Relaxed surfaces of Sn3I5BrGaCl3 (P-3)

Miller indices refer to the conventional cell with roughly a = 7.7 Å, c = 18.9 Å. A slab's termination, or an adsorbate's site, needn't be the most stable one. Unless it was free, the lattice is the bulk crystal's, which may come from another functional.

A (0001) slab (2 Br, 6 Cl, 2 Ga, 10 I and 6 Sn atoms), relaxed in r2SCAN+rVV10:
26
Lattice="7.6479 0 0 -3.8239 6.6233 0 0 0 29.7156" pbc="T T F"
I 5.128 0.037 7.04
I 1.292 2.164 7.04
I 5.052 4.423 7.04
Sn 2.512 0.07 8.945
Sn 6.331 2.141 8.945
Sn 2.628 4.412 8.945
Br 0 4.416 10.584
I 0 0 10.801
I 3.824 2.208 10.851
Ga 0 4.416 13.25
Cl 0.849 2.483 13.543
Cl -2.098 4.646 13.543
Cl 1.249 6.117 13.543
Cl 2.575 0.506 16.173
Cl 5.922 1.977 16.173
Cl 2.975 4.14 16.173
Ga 3.824 2.208 16.466
I 0 0 18.914
I 0 4.416 18.864
Br 3.824 2.208 19.132
Sn 1.196 2.211 20.77
Sn -2.507 4.482 20.77
Sn 1.311 6.553 20.77
I -1.228 2.2 22.675
I 2.532 4.46 22.675
I -1.304 6.587 22.675

A (0001) slab (2 Br, 6 Cl, 2 Ga, 10 I and 6 Sn atoms), relaxed in r2SCAN+rVV10:
26
Lattice="7.6479 0 0 -3.8239 6.6233 0 0 0 30.3075" pbc="T T F"
Cl 2.775 0.381 6.918
Cl 5.93 2.212 6.918
Cl 2.767 4.029 6.918
Ga 3.824 2.208 7.234
I 0 0 9.682
I 0 4.416 9.683
Br 3.824 2.208 9.904
Sn 1.199 2.208 11.558
Sn -2.511 4.481 11.558
Sn 1.312 6.558 11.558
I -1.224 2.212 13.462
I 2.521 4.457 13.462
I -1.297 6.578 13.462
I 5.121 0.046 16.846
I 1.303 2.166 16.846
I 5.048 4.412 16.846
Sn 2.512 0.066 18.749
Sn 6.335 2.142 18.749
Sn 2.625 4.415 18.749
Br 0 4.416 20.403
I 0 0 20.626
I 3.824 2.208 20.624
Ga 0 4.416 23.074
Cl 1.057 2.594 23.389
Cl -2.106 4.411 23.389
Cl 1.049 6.242 23.389

A (11-21) slab (6 Br, 18 Cl, 6 Ga, 30 I and 18 Sn atoms), relaxed in r2SCAN+rVV10 with the first 26 atoms held:
78
Lattice="13.2465 0 0 -6.6233 19.0543 0 0 0 25.3539" pbc="T T F"
Cl -1.979 8.197 10.886
Cl 0.505 10.953 11.19
Cl 4.139 11.033 11.578
I 2.172 1.842 11.744
I 11.043 1.831 11.69
I 6.655 1.843 11.751
Br 2.208 14.086 11.822
I -2.208 13.796 11.881
I 6.623 13.849 11.87
Ga 2.208 11.485 12.355
Sn 0.076 3.921 12.563
Sn 8.759 3.919 12.556
Sn 4.411 3.946 12.685
Sn -4.411 15.876 12.669
Sn -0.076 15.901 12.791
Sn 4.487 15.902 12.798
Ga -2.208 8.337 12.999
Br 11.039 5.736 13.532
I 2.208 6.026 13.473
I 6.623 5.973 13.484
I -2.172 17.98 13.61
I 6.591 17.979 13.603
I 2.204 17.991 13.664
Cl 9.107 8.789 13.776
Cl -0.505 8.868 14.163
Cl 1.979 11.625 14.468
Cl 4.513 7.526 7.327
Cl 7.065 10.193 7.65
Cl -2.566 10.084 7.92
I 4.433 0.942 8.133
I 0.045 1.028 8.056
I 8.766 0.952 8.122
Br -4.338 13.247 8.149
I 0.019 12.99 8.18
I 4.341 12.897 8.334
Ga 8.82 10.757 8.733
Sn 2.159 2.912 8.842
Sn 6.665 2.865 8.84
Sn 11.035 3.054 8.922
Sn 2.21 14.807 8.963
Sn -2.107 14.943 9.088
Sn 6.498 14.943 9.076
Ga 4.388 7.541 9.459
I -0.015 5.143 9.658
I 8.844 5.201 9.777
Br 4.418 4.979 9.878
I -4.45 17.142 9.935
I 4.501 17.127 9.894
I -0.04 17.141 10.011
Cl 2.471 8.03 10.275
Cl 6.108 8.119 10.583
Cl 8.655 10.855 10.867
Cl 4.592 8.967 14.487
Cl 7.139 11.703 14.771
Cl -2.471 11.791 15.079
I 0.04 2.68 15.342
I 4.45 2.679 15.419
I 8.746 2.695 15.46
Br -4.418 14.843 15.476
I 4.403 14.621 15.576
I 0.015 14.679 15.696
Ga 8.859 12.28 15.895
Sn 2.107 4.879 16.266
Sn 6.749 4.879 16.278
Sn 11.037 5.015 16.391
Sn 2.211 16.768 16.432
Sn -2.159 16.909 16.512
Sn 6.581 16.957 16.514
Ga 4.427 9.064 16.621
I 8.906 6.925 17.02
Br 4.338 6.575 17.205
I -0.019 6.832 17.174
I -4.433 18.88 17.22
I 4.48 18.869 17.232
I -0.045 18.793 17.298
Cl 2.566 9.737 17.434
Cl 6.182 9.628 17.704
Cl 8.733 12.296 18.027

A (10-10) slab (4 Br, 12 Cl, 4 Ga, 20 I and 12 Sn atoms), relaxed in r2SCAN+rVV10 with the first 20 atoms held:
52
Lattice="7.6479 0 0 0 18.6666 0 0 0 27.0977" pbc="T T F"
Cl 0.851 8.014 11.355
I 3.824 5.367 11.632
Ga 3.824 10.94 11.632
Br 3.824 13.595 11.632
Sn 1.189 15.179 11.627
I 6.412 17.051 11.635
I 1.291 1.616 11.667
Sn 6.327 3.488 11.703
Cl 5.922 10.653 11.86
Cl 2.577 10.653 13.334
I 5.121 1.616 13.807
Sn 2.511 3.488 13.763
I 0 5.313 13.839
I 0 13.353 13.839
Sn 5.137 15.179 13.915
I 2.526 17.051 13.871
Cl 5.071 8.014 14.344
Cl 1.726 8.014 15.819
Sn 1.321 15.179 15.975
I 6.357 17.051 16.011
I 1.242 1.791 7.08
Sn 6.352 3.728 7.097
I 3.89 13.356 7.083
Sn 1.334 15.059 7.146
I 6.37 16.939 7.095
I 3.778 5.398 7.181
Cl 1.063 8.335 7.694
I 5.176 1.763 8.97
Sn 2.582 3.506 9.127
Sn 5.144 15.171 9.081
I 2.458 16.96 9.114
Br 7.532 5.15 9.179
I 0.132 13.294 9.2
Cl 5.471 8.186 9.28
Ga 7.571 7.967 9.449
Cl 2.933 10.61 9.729
I 3.829 13.228 15.962
Ga 3.827 7.871 16.061
Br 3.863 5.069 16.248
Cl 6.568 10.757 16.335
Sn 6.533 3.415 16.384
I 1.527 1.713 16.564
Cl 4.6 8.188 18.016
Sn 5.089 14.835 18.134
I 0.086 5.413 18.212
Sn 2.659 3.75 18.388
Ga 6.793 11.342 18.385
Br 0.449 13.399 18.358
I 2.744 16.632 18.386
I 5.191 1.767 18.472
Cl 4.9 12.157 19.279
Cl 0.066 9.963 19.713

A (0001) slab (4 Br, 12 Cl, 4 Ga, 20 I and 12 Sn atoms), relaxed in r2SCAN+rVV10 with the first 26 atoms held:
52
Lattice="7.6479 0 0 -3.8239 6.6233 0 0 0 48.9741" pbc="T T F"
I 5.121 0.032 16.769
I 1.291 2.172 16.769
I 5.06 4.419 16.769
Sn 2.511 0.076 18.642
Sn 6.327 2.136 18.642
Sn 2.634 4.411 18.642
Br 0 4.416 20.226
I 0 0 20.467
I 3.824 2.208 20.521
Ga 0 4.416 22.881
Cl 0.851 2.484 23.167
Cl -2.098 4.644 23.167
Cl 1.247 6.118 23.167
Cl 2.577 0.505 25.807
Cl 5.922 1.979 25.807
Cl 2.973 4.139 25.807
Ga 3.824 2.208 26.094
I 0 0 28.507
I 0 4.416 28.453
Br 3.824 2.208 28.749
Sn 1.189 2.212 30.332
Sn -2.503 4.487 30.332
Sn 1.313 6.547 30.332
I -1.236 2.204 32.205
I 2.533 4.451 32.205
I -1.298 6.591 32.205
Cl 2.775 0.381 6.853
Cl 5.93 2.213 6.853
Cl 2.766 4.029 6.853
Ga 3.824 2.208 7.167
I 0 0 9.608
I 0 4.416 9.61
Br 3.824 2.208 9.833
Sn 1.197 2.208 11.485
Sn -2.51 4.482 11.485
Sn 1.313 6.556 11.485
I -1.226 2.212 13.388
I 2.522 4.456 13.388
I -1.296 6.579 13.388
I 5.12 0.044 35.586
I 1.302 2.168 35.586
I 5.05 4.412 35.586
Sn 2.511 0.067 37.489
Sn 6.334 2.141 37.489
Sn 2.627 4.415 37.489
Br 0 4.416 39.141
I 0 0 39.366
I 3.824 2.208 39.364
Ga 0 4.416 41.807
Cl 1.057 2.594 42.121
Cl -2.106 4.411 42.121
Cl 1.049 6.242 42.121
